Relaxed structures: P-3m1 MgBr2(0001) on P-3m1 La2O3(0001)

7 cells of MgBr2(0001) on 7 of La2O3(0001), with [5-1-40] along [5-4-10]; the film is strained by +2.6% and +2.6% in the plane and −1.8% along its normal. The learned potential PET-MAD placed the film on the substrate, for up to three pairs of terminations. DFT then relaxed up to 6 Å on each side of the interface, with the rest of the substrate held and the rest of the film rigid, and the same atoms of each slab alone.

The interface (42 Br, 42 La, 21 Mg and 63 O atoms), relaxed in r2SCAN+rVV10:
168
Lattice="-1.9621 10.1951 0 -7.8482 -6.7967 0 0 0 48" pbc="T T F"
O -7.849 -4.535 6.696
O -5.888 -1.136 6.696
O -1.963 -1.136 6.696
O -7.849 2.262 6.696
O -3.925 2.262 6.696
O -5.887 5.66 6.696
O -1.963 5.66 6.696
La -7.851 -2.271 7.324
La -3.927 -2.271 7.324
La -5.889 1.127 7.324
La -1.965 1.127 7.324
La -7.851 4.525 7.324
La -3.927 4.525 7.324
La -1.965 7.924 7.324
O -7.846 -6.79 8.859
O -5.883 -3.392 8.859
O -7.846 0.007 8.859
O -3.921 0.007 8.859
O -5.883 3.405 8.859
O -1.959 3.405 8.859
O -3.921 6.803 8.859
La -7.851 -4.533 10.353
La -5.889 -1.135 10.353
La -1.965 -1.135 10.353
La -7.851 2.263 10.353
La -3.927 2.263 10.353
La -5.889 5.662 10.353
La -1.965 5.662 10.353
O -7.846 -2.265 11.026
O -3.922 -2.265 11.026
O -5.884 1.134 11.026
O -1.96 1.134 11.026
O -7.846 4.532 11.026
O -3.922 4.532 11.026
O -1.96 7.93 11.026
O -7.848 -4.531 12.792
O -5.886 -1.133 12.792
O -1.962 -1.133 12.792
O -7.848 2.266 12.792
O -3.924 2.266 12.792
O -5.886 5.664 12.792
O -1.962 5.664 12.792
La -7.848 -2.266 13.45
La -3.924 -2.266 13.45
La -5.886 1.133 13.45
La -1.962 1.133 13.45
La -7.848 4.531 13.45
La -3.924 4.531 13.45
La -1.962 7.929 13.45
O -5.886 -3.398 14.941
O -7.848 0 14.941
O -3.924 0 14.941
O 0 0 14.941
O -5.886 3.398 14.941
O -1.962 3.398 14.941
O -3.924 6.797 14.941
La -7.848 -4.531 16.432
La -5.886 -1.133 16.432
La -1.962 -1.133 16.432
La -7.848 2.266 16.432
La -3.924 2.266 16.432
La -5.886 5.664 16.432
La -1.962 5.664 16.432
O -7.848 -2.266 17.09
O -3.924 -2.266 17.09
O -5.886 1.133 17.09
O -1.962 1.133 17.09
O -7.848 4.531 17.09
O -3.924 4.531 17.09
O -1.962 7.929 17.09
O -7.85 -4.533 18.879
O -5.886 -1.13 18.878
O -1.97 -1.137 18.867
O -7.848 2.274 18.868
O -3.924 2.265 18.862
O -5.884 5.662 18.879
O -1.954 5.66 18.867
La -7.846 -2.266 19.537
La -3.927 -2.266 19.537
La -5.886 1.143 19.533
La -1.97 1.127 19.533
La -7.848 4.533 19.537
La -3.915 4.527 19.533
La -1.963 7.93 19.53
O -5.885 -3.396 20.986
O -7.854 0.044 21.013
O -3.926 0.011 21.012
O -0.037 -0.027 21.012
O -5.874 3.391 21.011
O -1.97 3.394 21.011
O -3.884 6.779 21.013
La -7.863 -4.519 22.496
La -5.869 -1.126 22.5
La -1.941 -1.123 22.524
La -7.851 2.242 22.523
La -3.926 2.266 22.538
La -5.887 5.647 22.496
La -1.98 5.677 22.523
O -3.905 -2.286 23.066
O -7.838 -2.241 23.065
O -5.881 1.125 23.136
O -1.959 1.144 23.132
O -7.874 4.527 23.058
O -3.933 4.529 23.133
O -1.963 7.929 23.16
Br -0.888 -0.167 26.141
Br -7.624 0.817 26.14
Br -3.972 2.27 26.131
Br -3.408 6.161 26.141
Br -8.178 -3.11 26.18
Br -4.571 -1.596 26.178
Br -7.025 4.718 26.183
Mg -7.339 -5.178 27.648
Mg -6.78 -1.287 27.644
Mg -3.136 0.168 27.612
Mg -6.213 2.595 27.614
Mg -2.572 4.046 27.612
Mg -5.651 6.479 27.647
Mg -2.012 7.934 27.587
Br -5.936 -3.393 29.107
Br -2.291 -1.935 29.076
Br -5.379 0.511 29.087
Br -1.749 1.931 29.088
Br -8.458 2.913 29.076
Br -4.793 4.365 29.088
Br -1.174 5.832 29.075
Br -8.179 -3.071 32.315
Br -4.535 -1.615 32.315
Br -0.891 -0.158 32.315
Br -7.618 0.813 32.315
Br -3.974 2.269 32.315
Br -7.058 4.696 32.315
Br -3.414 6.153 32.315
Mg -7.338 -5.175 33.776
Mg -6.777 -1.291 33.776
Mg -3.133 0.166 33.776
Mg -6.216 2.593 33.776
Mg -2.573 4.05 33.776
Mg -5.656 6.477 33.776
Mg -2.012 7.933 33.776
Br -5.937 -3.395 35.237
Br -2.293 -1.939 35.237
Br -5.377 0.489 35.237
Br -1.733 1.945 35.237
Br -8.46 2.916 35.237
Br -4.816 4.373 35.237
Br -1.172 5.829 35.237
Br -8.178 -3.072 38.454
Br -4.535 -1.615 38.454
Br -0.891 -0.159 38.454
Br -7.618 0.812 38.454
Br -3.974 2.268 38.454
Br -7.057 4.696 38.454
Br -3.413 6.152 38.454
Mg -7.34 -5.175 39.914
Mg -6.779 -1.291 39.914
Mg -3.135 0.166 39.914
Mg -6.219 2.593 39.914
Mg -2.575 4.049 39.914
Mg -5.658 6.477 39.914
Mg -2.014 7.933 39.914
Br -5.938 -3.396 41.382
Br -2.294 -1.939 41.382
Br -5.377 0.488 41.382
Br -1.733 1.944 41.382
Br -8.46 2.915 41.382
Br -4.816 4.372 41.382
Br -1.173 5.828 41.382

The strained slab of P-3m1 MgBr2(0001) alone (42 Br and 21 Mg atoms), relaxed in r2SCAN+rVV10:
63
Lattice="-1.9621 10.1951 0 -7.8482 -6.7967 0 0 0 28.8" pbc="T T F"
Br -8.182 -3.075 6.785
Br -4.538 -1.619 6.785
Br -0.894 -0.162 6.785
Br -7.621 0.809 6.785
Br -3.977 2.265 6.785
Br -7.06 4.692 6.785
Br -3.417 6.149 6.785
Mg -7.341 -5.177 8.253
Mg -6.781 -1.293 8.253
Mg -3.137 0.163 8.253
Mg -6.22 2.591 8.253
Mg -2.577 4.047 8.253
Mg -5.66 6.475 8.253
Mg -2.016 7.931 8.253
Br -5.939 -3.399 9.714
Br -2.295 -1.943 9.714
Br -5.378 0.485 9.714
Br -1.735 1.941 9.714
Br -8.462 2.912 9.714
Br -4.818 4.369 9.714
Br -1.174 5.825 9.714
Br -8.181 -3.073 12.948
Br -4.537 -1.617 12.948
Br -0.893 -0.161 12.948
Br -7.62 0.81 12.948
Br -3.977 2.267 12.948
Br -7.06 4.694 12.948
Br -3.416 6.151 12.948
Mg -7.34 -5.177 14.409
Mg -6.779 -1.293 14.409
Mg -3.135 0.163 14.409
Mg -6.219 2.591 14.409
Mg -2.575 4.047 14.409
Mg -5.658 6.475 14.409
Mg -2.014 7.931 14.409
Br -5.939 -3.397 15.871
Br -2.296 -1.941 15.871
Br -5.379 0.487 15.871
Br -1.735 1.943 15.871
Br -8.462 2.914 15.871
Br -4.818 4.371 15.871
Br -1.174 5.827 15.871
Br -8.181 -3.074 19.087
Br -4.537 -1.618 19.087
Br -0.893 -0.161 19.087
Br -7.62 0.81 19.087
Br -3.976 2.266 19.087
Br -7.059 4.694 19.087
Br -3.416 6.15 19.087
Mg -7.342 -5.177 20.547
Mg -6.781 -1.293 20.547
Mg -3.138 0.164 20.547
Mg -6.221 2.591 20.547
Mg -2.577 4.047 20.547
Mg -5.66 6.475 20.547
Mg -2.016 7.931 20.547
Br -5.94 -3.398 22.015
Br -2.296 -1.941 22.015
Br -5.379 0.486 22.015
Br -1.735 1.942 22.015
Br -8.462 2.913 22.015
Br -4.819 4.37 22.015
Br -1.175 5.826 22.015
